Relaxed structures from a DFT study of the N vacancy at the threading screw (c-type) dislocation in AlN (P63mc)

They can include metastable forms and reference structures, such as a clean host or a free molecule. Learned potentials proposed many of the starting structures, and made any amorphous part.

The defect in the dipole's cell (Al336N335, charge -1), relaxed in r2SCAN:
671
Lattice="17.0646 -18.8737 2.4891 20.2065 18.8737 -2.4891 0 0 9.9566" pbc="T T T"
N 26.647 11.672 -1.409
N 17.376 11.68 -1.318
N 15.85 14.332 -1.293
N 20.462 11.691 -1.194
N 23.557 11.685 -1.226
N 18.921 14.405 -1.077
Al 14.226 9.909 -1.023
N 22.018 14.398 -1.031
Al 26.672 9.867 -0.868
Al 15.799 7.235 -0.824
Al 25.121 7.172 -0.75
Al 17.35 9.893 -0.759
Al 15.794 12.552 -0.81
N 20.482 17.104 -0.767
Al 23.564 9.877 -0.686
Al 25.123 12.569 -0.665
Al 17.345 4.51 -0.561
Al 18.9 7.194 -0.648
Al 22.01 7.183 -0.625
Al 20.455 9.886 -0.648
Al 18.901 12.586 -0.607
Al 22.012 12.578 -0.561
Al 20.454 4.494 -0.477
Al 23.576 4.478 -0.538
Al 17.345 15.274 -0.482
Al 20.462 15.274 -0.366
N 34.429 1.83 -0.21
N 4.922 4.511 -0.101
Al 1.821 0.884 0.11
Al 4.911 0.883 0.103
N 31.301 1.875 0.072
N 7.985 4.624 0.098
Al 14.108 -0.92 0.195
Al 26.649 -0.941 0.163
Al 35.993 0.885 0.172
N 9.339 2.084 0.179
N 32.854 4.525 0.24
Al 7.949 0.93 0.257
Al 32.841 0.92 0.319
N 9.599 7.221 0.398
Al 15.761 -3.579 0.489
Al 25.07 -3.591 0.481
Al 6.462 3.602 0.486
N 11.156 9.912 0.535
N 11.065 -4.508 0.605
N 29.807 -4.482 0.646
Al 29.805 -1.388 0.627
N 11.16 4.519 0.587
Al 11.067 1.507 0.675
N 29.729 4.484 0.696
Al 28.115 -3.67 0.849
Al 12.661 -3.53 0.825
Al 7.983 6.361 0.806
N 12.709 7.222 0.757
Al 26.61 -6.305 0.867
Al 31.339 3.522 0.938
Al 9.453 3.783 0.885
N 28.191 7.176 0.882
N 14.258 9.92 0.88
N 12.872 1.974 1.036
N 26.636 9.866 1.032
N 7.982 -4.493 1.065
N 26.63 4.465 1.112
N 14.279 4.567 1.094
N 15.815 7.225 1.077
N 25.088 7.173 1.147
N 17.361 9.911 1.141
N 15.806 12.619 1.088
Al 11.13 -6.293 1.184
N 31.607 -1.945 1.169
N 9.568 -1.74 1.232
N 28.212 1.709 1.216
Al 11.119 6.321 1.164
N 23.546 9.887 1.215
N 25.095 12.589 1.238
Al 9.572 -9.003 1.326
Al 29.736 -6.258 1.259
N 17.342 4.481 1.339
Al 29.782 6.26 1.289
N 18.9 7.189 1.252
N 21.996 7.18 1.277
Al 12.671 9.02 1.314
N 20.453 9.895 1.253
N 18.909 12.61 1.293
N 22.003 12.598 1.339
N 4.91 -4.483 1.359
N 20.44 4.474 1.425
N 23.544 4.465 1.365
N 17.355 15.314 1.412
Al 9.567 -3.623 1.519
N 6.44 -1.78 1.539
N 25.071 1.756 1.53
Al 28.223 8.963 1.471
Al 14.215 11.715 1.477
N 20.457 15.302 1.533
Al 8.018 -6.31 1.559
N 15.763 1.755 1.574
Al 28.219 3.571 1.553
Al 12.703 3.695 1.557
Al 26.667 6.271 1.633
Al 14.234 6.359 1.573
Al 15.782 9.023 1.623
Al 31.34 -3.647 1.654
N 3.368 -1.774 1.687
N 34.459 -1.749 1.683
N 18.872 1.771 1.657
N 21.98 1.766 1.653
Al 25.108 8.967 1.72
Al 26.655 11.639 1.673
Al 17.331 6.306 1.81
Al 18.89 8.995 1.803
Al 22.002 8.983 1.836
Al 17.334 11.704 1.761
Al 15.753 14.412 1.769
Al 6.474 -3.615 1.927
Al 15.769 3.615 1.91
Al 25.113 3.585 1.936
Al 20.444 6.292 1.907
Al 23.556 6.28 1.852
Al 20.446 11.687 1.882
Al 23.557 11.675 1.852
N 26.589 -0.988 2.038
N 17.29 -0.927 1.98
N 20.41 -0.925 1.958
N 23.515 -0.938 1.97
N 1.815 0.924 2.012
N 4.914 0.929 2.009
Al 18.884 14.388 2.001
Al 22.005 14.375 2.045
Al 3.366 -3.606 2.092
N 14.084 -0.973 2.115
N 7.955 0.942 2.123
N 35.974 0.931 2.068
Al 18.881 3.603 2.065
Al 21.995 3.594 2.071
N 18.859 -3.611 2.245
N 21.971 -3.618 2.249
Al 7.887 -0.885 2.234
Al 10.669 -0.709 2.21
Al 29.342 0.722 2.218
Al 26.55 0.852 2.192
Al 14.131 0.952 2.184
N 32.79 0.956 2.241
N 18.879 -14.372 2.345
Al 32.815 -0.951 2.311
Al 17.31 0.913 2.326
Al 20.426 0.909 2.348
Al 23.529 0.9 2.319
Al 20.45 17.07 2.305
N 15.763 -14.366 2.447
N 20.42 -6.297 2.427
N 15.743 -3.617 2.384
N 25.08 -3.637 2.378
N 29.586 -1 2.386
Al 1.818 -0.91 2.4
Al 4.905 -0.913 2.351
Al 35.986 -0.907 2.416
N 10.98 1.007 2.438
N 6.48 3.625 2.393
N 17.32 -11.685 2.524
N 20.429 -11.677 2.489
N 18.871 -8.989 2.519
N 21.976 -8.978 2.547
N 17.311 -6.3 2.488
N 23.533 -6.306 2.516
N 23.524 -11.641 2.604
N 15.765 -9.001 2.637
Al 18.859 -1.781 2.649
Al 21.967 -1.786 2.649
N 14.207 -11.673 2.707
N 25.097 -8.988 2.724
N 14.203 -6.341 2.692
N 12.632 -3.682 2.731
N 28.18 -3.689 2.717
Al 15.732 -1.766 2.721
Al 25.059 -1.796 2.729
Al 3.363 1.783 2.69
N 9.557 3.705 2.744
N 8.028 6.336 2.707
N 26.643 -6.319 2.762
Al 6.443 1.789 2.783
Al 34.403 1.763 2.824
N 31.29 3.644 2.85
Al 17.329 -15.292 2.896
Al 20.43 -15.293 2.867
N 12.641 -8.997 2.894
Al 20.418 -4.478 2.896
Al 18.88 -12.595 3.042
N 11.08 -11.685 3.009
Al 17.319 -4.479 2.959
Al 23.521 -4.484 2.971
Al 28.132 -1.847 3.029
Al 9.497 1.86 3.05
Al 4.913 4.489 2.974
Al 14.227 -15.29 3.071
Al 21.974 -12.582 3.083
Al 17.332 -9.898 3.15
Al 20.425 -9.885 3.107
Al 18.875 -7.184 3.065
Al 21.969 -7.175 3.086
N 11.082 -6.309 3.085
N 11.16 6.293 3.065
Al 15.779 -12.595 3.15
Al 23.515 -9.862 3.217
N 9.533 -8.999 3.225
Al 15.786 -7.207 3.195
N 29.779 -6.249 3.164
Al 14.236 -4.541 3.175
Al 26.609 -4.501 3.228
Al 7.981 4.534 3.229
N 29.736 6.278 3.192
N 12.71 8.992 3.214
Al 14.23 -9.894 3.335
Al 25.069 -7.185 3.259
Al 12.72 -1.96 3.318
Al 32.89 4.512 3.284
Al 12.677 -12.588 3.399
N 9.424 -3.728 3.388
Al 31.359 1.911 3.442
N 28.081 3.666 3.441
N 28.192 8.973 3.372
N 14.261 11.701 3.374
Al 26.635 -9.857 3.467
Al 12.676 -7.209 3.482
N 7.958 -6.337 3.46
N 12.67 3.536 3.455
N 14.248 6.287 3.468
N 26.614 6.303 3.536
Al 9.568 7.211 3.469
N 15.805 8.995 3.522
Al 11.121 -9.908 3.633
Al 28.185 -7.158 3.57
N 31.307 -3.491 3.56
N 25.084 8.98 3.621
Al 11.125 9.917 3.615
N 26.638 11.659 3.575
Al 11.099 -4.522 3.671
Al 29.699 -4.451 3.748
Al 11.077 4.514 3.685
N 17.344 6.279 3.71
N 18.901 8.986 3.703
N 21.996 8.982 3.738
N 17.359 11.702 3.658
N 15.818 14.425 3.657
Al 9.566 -7.221 3.844
N 6.433 -3.58 3.838
N 10.96 -1.368 3.804
N 15.782 3.571 3.801
N 25.065 3.563 3.846
Al 29.744 4.476 3.76
N 20.44 6.277 3.807
N 23.533 6.271 3.755
Al 12.663 7.212 3.847
N 20.455 11.695 3.784
N 23.552 11.691 3.753
N 29.616 1.274 3.882
N 18.911 14.409 3.904
N 22.016 14.401 3.947
N 3.346 -3.576 3.992
N 18.879 3.578 3.963
N 21.975 3.571 3.971
Al 28.218 7.179 3.954
Al 14.223 9.912 3.958
N 7.907 -0.868 4.08
N 26.533 0.842 4.053
N 14.12 0.871 4.098
Al 14.197 4.502 4.148
Al 26.664 9.861 4.114
Al 15.78 12.608 4.144
Al 7.969 -4.602 4.181
Al 9.288 -2.06 4.21
N 32.788 -0.868 4.225
N 17.299 0.88 4.219
N 20.411 0.88 4.247
N 23.498 0.868 4.218
Al 26.621 4.548 4.22
Al 15.774 7.208 4.153
Al 25.097 7.196 4.23
Al 17.335 9.9 4.214
N 20.483 17.107 4.204
N 1.804 -0.879 4.298
N 4.888 -0.878 4.251
N 35.964 -0.872 4.307
Al 12.458 1.776 4.257
Al 27.961 1.98 4.266
Al 18.884 7.195 4.327
Al 20.446 9.889 4.33
Al 23.556 9.886 4.293
Al 25.121 12.573 4.313
Al 4.905 -4.51 4.438
Al 17.311 4.502 4.413
Al 23.541 4.49 4.444
Al 21.996 7.189 4.354
Al 18.895 12.59 4.371
Al 22.009 12.582 4.417
N 18.874 -1.812 4.547
N 21.972 -1.818 4.546
Al 31.143 -1.748 4.455
Al 20.431 4.497 4.501
Al 17.345 15.29 4.494
N 15.794 -1.824 4.616
N 25.081 -1.832 4.618
N 3.389 1.81 4.59
Al 15.703 1.81 4.593
Al 20.462 15.277 4.609
Al 6.438 -1.812 4.678
Al 34.365 -1.795 4.705
N 6.525 1.812 4.684
Al 18.856 1.81 4.726
Al 21.97 1.803 4.736
Al 25.061 1.789 4.653
N 34.446 1.825 4.722
N 17.323 -15.26 4.796
N 20.435 -15.261 4.768
N 20.424 -4.502 4.796
Al 3.354 -1.811 4.771
N 18.88 -12.578 4.942
N 17.319 -4.509 4.859
N 23.542 -4.509 4.871
N 28.228 -1.891 4.862
N 9.704 1.863 4.907
N 4.944 4.5 4.877
N 14.204 -15.26 4.968
N 21.989 -12.568 4.985
N 17.326 -9.899 5.049
N 20.432 -9.884 5.008
N 18.875 -7.197 4.966
N 21.984 -7.189 4.986
Al 20.427 -0.885 5.036
N 15.764 -12.578 5.05
N 23.541 -9.871 5.117
N 15.781 -7.232 5.094
N 14.259 -4.619 5.071
N 26.669 -4.524 5.121
Al 17.337 -0.88 5.052
Al 23.53 -0.895 5.05
Al 26.683 -0.947 5.127
Al 1.828 0.885 5.089
Al 4.943 0.881 5.091
Al 35.999 0.887 5.139
N 8.061 4.523 5.12
Al 17.325 -17.09 5.206
N 14.208 -9.886 5.234
N 25.103 -7.199 5.157
N 12.909 -2.078 5.151
Al 14.299 -0.924 5.223
Al 8.135 0.926 5.187
N 32.893 4.582 5.181
N 12.651 -12.555 5.292
Al 18.879 -3.579 5.325
Al 21.979 -3.582 5.327
N 31.498 2.006 5.29
Al 18.88 -14.395 5.423
N 26.671 -9.873 5.366
N 12.646 -7.215 5.385
Al 32.949 0.922 5.351
N 9.612 7.207 5.367
Al 15.775 -14.399 5.525
N 11.089 -9.902 5.534
N 28.237 -7.178 5.471
Al 20.427 -6.277 5.506
Al 15.784 -3.596 5.45
Al 25.087 -3.584 5.461
Al 6.484 3.585 5.481
N 11.157 9.901 5.515
Al 17.333 -11.699 5.602
Al 20.428 -11.686 5.567
Al 18.88 -8.987 5.596
Al 21.974 -8.974 5.627
Al 17.334 -6.288 5.562
Al 23.53 -6.278 5.596
N 11.087 -4.513 5.57
N 29.821 -4.464 5.648
N 11.18 4.514 5.579
Al 23.515 -11.663 5.691
Al 15.792 -9.009 5.717
N 9.537 -7.212 5.745
Al 11.183 -1.496 5.653
N 29.72 4.49 5.66
N 12.706 7.207 5.744
Al 14.233 -11.687 5.781
Al 25.079 -8.976 5.803
Al 14.263 -6.354 5.786
Al 26.632 -6.277 5.84
Al 28.19 -3.527 5.815
Al 29.802 1.299 5.833
Al 9.584 3.538 5.805
Al 8.022 6.304 5.777
Al 12.795 -3.776 5.86
N 28.186 7.192 5.855
N 14.259 9.905 5.857
Al 12.675 -9.007 5.972
N 9.378 -1.967 6.022
Al 31.413 3.717 5.966
N 14.266 4.499 6.031
N 15.809 7.203 6.049
N 26.646 9.889 6.013
N 15.837 12.575 6.045
Al 11.12 -11.7 6.093
N 7.969 -4.56 6.085
N 28.018 1.884 6.091
N 26.615 4.518 6.126
N 25.084 7.194 6.131
N 17.366 9.891 6.113
Al 11.128 -6.312 6.15
N 12.682 1.748 6.198
Al 11.116 6.3 6.154
N 18.901 7.185 6.229
N 20.456 9.892 6.231
N 23.549 9.895 6.194
N 25.109 12.6 6.213
Al 9.573 -9.008 6.302
Al 29.737 -6.239 6.25
N 4.907 -4.477 6.338
N 17.341 4.485 6.317
N 23.538 4.469 6.344
Al 29.775 6.278 6.26
N 21.996 7.182 6.256
Al 12.673 9.008 6.292
N 18.92 12.599 6.272
N 22.013 12.598 6.317
N 31.345 -1.633 6.394
N 20.441 4.475 6.403
Al 14.227 11.7 6.444
N 17.388 15.308 6.404
Al 9.546 -3.686 6.543
N 25.082 1.747 6.55
N 15.809 1.783 6.498
Al 12.681 3.63 6.487
Al 14.229 6.315 6.527
Al 28.228 8.977 6.451
N 20.482 15.299 6.509
Al 8.012 -6.351 6.562
Al 31.305 -3.531 6.609
N 6.488 -1.75 6.573
N 34.459 -1.75 6.604
N 18.884 1.775 6.628
N 21.983 1.768 6.637
Al 28.195 3.628 6.596
Al 26.662 6.308 6.631
Al 15.782 9.006 6.596
N 3.381 -1.77 6.671
Al 25.113 8.986 6.702
Al 17.352 11.674 6.736
Al 26.679 11.673 6.651
Al 17.333 6.305 6.788
Al 23.557 6.284 6.832
Al 18.896 8.988 6.78
Al 22.006 8.985 6.815
Al 23.57 11.681 6.829
Al 15.824 14.317 6.761
Al 6.48 -3.61 6.907
N 20.417 -0.924 6.937
N 23.498 -0.94 6.947
Al 15.775 3.619 6.887
Al 25.11 3.587 6.918
Al 20.446 6.291 6.885
Al 20.458 11.682 6.861
N 26.553 -0.98 7.004
N 17.329 -0.926 6.958
N 1.837 0.925 6.988
N 4.955 0.931 6.986
N 36.005 0.938 7.042
Al 18.885 3.605 7.04
Al 18.916 14.375 6.98
Al 22.027 14.373 7.023
N 17.339 -17.06 7.104
Al 3.369 -3.602 7.074
N 14.293 -0.934 7.087
N 8.161 0.978 7.107
Al 21.998 3.595 7.053
N 18.868 -3.613 7.226
N 21.971 -3.621 7.228
Al 8.121 -0.947 7.177
Al 11.571 0.728 7.177
Al 14.358 0.893 7.196
Al 26.683 0.887 7.16
N 32.954 0.974 7.211
N 18.888 -14.376 7.324
Al 4.942 -0.91 7.332
Al 32.966 -0.859 7.309
Al 17.346 0.915 7.3
Al 20.437 0.909 7.326
Al 23.545 0.897 7.301
Al 20.513 17.064 7.289
N 15.771 -14.368 7.425
N 20.424 -6.303 7.406
N 15.763 -3.62 7.357
N 25.073 -3.64 7.36
N 11.273 -0.989 7.41
Al 1.829 -0.909 7.376
Al 36 -0.903 7.385
N 6.501 3.621 7.377
N 17.326 -11.686 7.502
N 20.438 -11.684 7.468
N 18.875 -8.993 7.498
N 21.983 -8.99 7.527
N 17.318 -6.304 7.464
N 23.534 -6.312 7.495
N 23.547 -11.675 7.587
N 15.77 -8.996 7.617
Al 18.877 -1.782 7.632
Al 21.964 -1.788 7.629
N 14.219 -11.657 7.68
N 25.098 -9.002 7.701
N 14.218 -6.328 7.686
N 26.638 -6.346 7.733
N 12.689 -3.696 7.719
N 28.163 -3.732 7.706
Al 15.802 -1.783 7.743
Al 25.038 -1.791 7.69
Al 30.095 -0.84 7.667
N 29.883 1.002 7.71
Al 3.388 1.783 7.664
Al 6.513 1.771 7.718
N 9.612 3.688 7.711
N 8.04 6.346 7.669
Al 20.442 -15.295 7.845
Al 34.473 1.792 7.848
N 31.344 3.696 7.826
Al 17.336 -15.294 7.875
N 12.644 -8.989 7.872
Al 17.33 -4.486 7.935
Al 20.422 -4.483 7.875
Al 23.516 -4.489 7.947
Al 14.234 -15.284 8.039
Al 18.885 -12.598 8.021
N 11.086 -11.677 7.995
Al 18.879 -7.188 8.044
Al 28.038 -1.893 7.97
Al 12.75 -1.849 8.018
Al 4.924 4.482 7.956
Al 15.784 -12.592 8.126
Al 21.984 -12.593 8.065
Al 17.336 -9.898 8.129
Al 20.429 -9.891 8.086
Al 21.972 -7.184 8.064
N 11.086 -6.284 8.051
N 29.782 -6.27 8.15
N 11.163 6.314 8.056
Al 23.524 -9.884 8.194
N 9.538 -8.981 8.204
Al 15.794 -7.204 8.182
Al 25.066 -7.201 8.233
Al 14.264 -4.525 8.203
Al 26.593 -4.536 8.185
Al 31.419 1.85 8.177
Al 8.008 4.547 8.159
N 29.743 6.274 8.16
N 12.711 9.001 8.192
Al 14.236 -9.883 8.315
Al 9.523 1.967 8.301
Al 32.92 4.517 8.303
N 14.265 11.691 8.346
Al 12.702 -12.553 8.382
Al 26.637 -9.873 8.442
N 9.578 -3.525 8.441
N 12.822 3.734 8.357
N 14.288 6.341 8.428
N 28.196 8.968 8.351
Al 12.679 -7.2 8.456
Al 28.185 -7.168 8.548
N 7.999 -6.279 8.457
N 31.428 -3.639 8.479
N 28.227 3.522 8.489
N 26.649 6.259 8.527
Al 9.569 7.215 8.452
N 15.817 9.008 8.497
Al 11.123 -9.896 8.613
Al 11.147 4.527 8.644
N 25.097 8.97 8.601
Al 11.122 9.912 8.592
Al 11.172 -4.503 8.668
Al 29.741 -4.462 8.701
N 17.359 6.286 8.692
N 23.549 6.262 8.731
N 18.912 8.98 8.683
N 22.004 8.977 8.716
Al 9.584 -7.201 8.835
N 6.466 -3.566 8.797
N 11.284 1.379 8.778
N 25.104 3.55 8.811
N 15.815 3.584 8.798
Al 29.819 4.479 8.756
N 20.453 6.273 8.786
Al 12.679 7.225 8.813
N 18.903 3.576 8.94
Al 28.233 7.17 8.94
N 3.371 -3.576 8.972
N 14.338 0.874 9.044
N 22.001 3.568 8.952
Al 8.053 -4.494 9.139
N 8.132 -0.865 9.092
N 26.749 0.841 9.063
Al 14.279 4.607 9.146
N 4.954 -0.876 9.225
N 33.12 -0.806 9.17
N 17.36 0.881 9.2
N 20.448 0.879 9.226
N 23.567 0.866 9.196
Al 28.462 1.7 9.161
Al 12.958 2.066 9.18
Al 26.699 4.46 9.181
Al 31.722 -1.957 9.326
Al 9.795 -1.769 9.251
N 1.851 -0.878 9.274
N 36.063 -0.869 9.283
Al 4.939 -4.5 9.413
N 18.854 -1.809 9.533
N 21.972 -1.816 9.529
Al 6.551 -1.805 9.591
N 15.718 -1.807 9.645
N 25.084 -1.833 9.589
N 3.369 1.814 9.563
N 6.451 1.828 9.614
Al 15.812 1.815 9.634
Al 25.18 1.776 9.581
N 20.447 -15.261 9.744
Al 3.404 -1.809 9.741
Al 34.526 -1.8 9.747
Al 18.9 1.81 9.712
Al 22.018 1.797 9.708
N 17.335 -15.258 9.775
N 17.296 -4.499 9.837
N 20.415 -4.5 9.775
N 23.529 -4.511 9.848
N 14.227 -15.244 9.941
N 18.883 -12.575 9.921
N 18.866 -7.191 9.945
N 28.148 -1.982 9.917
N 12.535 -1.856 9.877
N 15.771 -12.567 10.026
N 21.994 -12.573 9.965
N 17.321 -9.887 10.029
N 20.43 -9.883 9.986
N 21.977 -7.19 9.964
Al 17.304 -0.878 10.043
Al 20.422 -0.885 10.016
Al 23.535 -0.892 10.028
N 23.537 -9.874 10.092
N 15.758 -7.2 10.078
N 25.089 -7.212 10.133
N 26.624 -4.568 10.085
N 14.18 -4.517 10.094
Al 17.348 -17.089 10.186
N 14.207 -9.877 10.213
N 12.668 -12.55 10.28
N 26.667 -9.873 10.345
Al 18.865 -3.577 10.303
Al 21.971 -3.581 10.307
Al 18.89 -14.392 10.402
N 12.632 -7.202 10.354
Al 15.79 -14.386 10.502
Al 20.43 -11.686 10.545
N 11.09 -9.895 10.511
N 28.225 -7.185 10.451
Al 17.323 -6.279 10.545
Al 20.421 -6.276 10.484
Al 17.335 -11.69 10.581
Al 18.878 -8.982 10.576
Al 21.972 -8.974 10.604
Al 23.522 -6.281 10.573
Al 23.52 -11.665 10.661
Al 15.784 -8.989 10.696
N 9.541 -7.203 10.732
Al 14.242 -11.676 10.765
Al 25.073 -8.982 10.781
Al 14.223 -6.298 10.757
Al 12.674 -8.994 10.95
Al 11.126 -11.696 11.066
N 17.332 -17.057 12.086
